Relaxed surfaces of Ti3AlN (Pm-3m)

Miller indices refer to the conventional cell with roughly a = 4.1 Å. A slab's termination, or an adsorbate's site, needn't be the most stable one. Unless it was free, the lattice is the bulk crystal's, which may come from another functional.

A (100) slab (4 Al, 4 N and 12 Ti atoms), relaxed in PBEsol with the first 10 atoms held:
20
Lattice="4.0857 0 0 0 4.0857 0 0 0 29.0001" pbc="T T F"
Ti 2.043 0 11.436
Ti 0 2.043 11.436
N 2.043 2.043 11.436
Al 0 0 13.479
Ti 2.043 2.043 13.479
Ti 2.043 0 15.521
Ti 0 2.043 15.521
N 2.043 2.043 15.521
Al 0 0 17.564
Ti 2.043 2.043 17.564
N 2.043 2.043 7.199
Ti 2.043 0 7.519
Ti 0 2.043 7.519
Al 0 0 9.378
Ti 2.043 2.043 9.393
Ti 2.043 0 19.553
Ti 0 2.043 19.553
N 2.043 2.043 19.612
Al 0 0 21.56
Ti 2.043 2.043 21.598

A (310) slab (8 Al, 8 N and 24 Ti atoms), relaxed in PBEsol with the first 20 atoms held:
40
Lattice="4.0857 0 0 0 12.9202 0 0 0 25.6822" pbc="T T F"
Al 0 1.292 10.58
Ti 0 7.752 10.58
N 2.043 7.752 10.58
Ti 2.043 5.814 11.226
Ti 2.043 12.274 11.226
Ti 0 3.876 11.872
N 2.043 3.876 11.872
Al 0 10.336 11.872
Ti 2.043 1.938 12.518
Ti 2.043 8.398 12.518
Ti 0 0 13.164
N 2.043 0 13.164
Al 0 6.46 13.164
Ti 2.043 4.522 13.81
Ti 2.043 10.982 13.81
Al 0 2.584 14.456
Ti 0 9.044 14.456
N 2.043 9.044 14.456
Ti 2.043 0.646 15.102
Ti 2.043 7.106 15.102
Ti 2.043 10.723 7.542
Al 0 9.022 8.098
Ti 2.043 7.111 8.688
Ti 2.043 0.629 8.815
N 2.043 11.639 9.25
Al 0 5.224 9.338
Ti 0 11.595 9.407
Ti 2.043 3.389 9.915
Ti 2.043 9.704 9.997
Ti 0 5.15 15.696
Al 0 11.629 15.734
N 2.043 5.161 15.858
Ti 2.043 3.153 16.242
Ti 2.043 9.604 16.441
Ti 0 1.244 16.841
Al 0 7.844 16.917
N 2.043 1.368 17.189
Ti 2.043 12.273 17.442
Ti 0 10.312 18.208
N 2.043 10.481 18.348
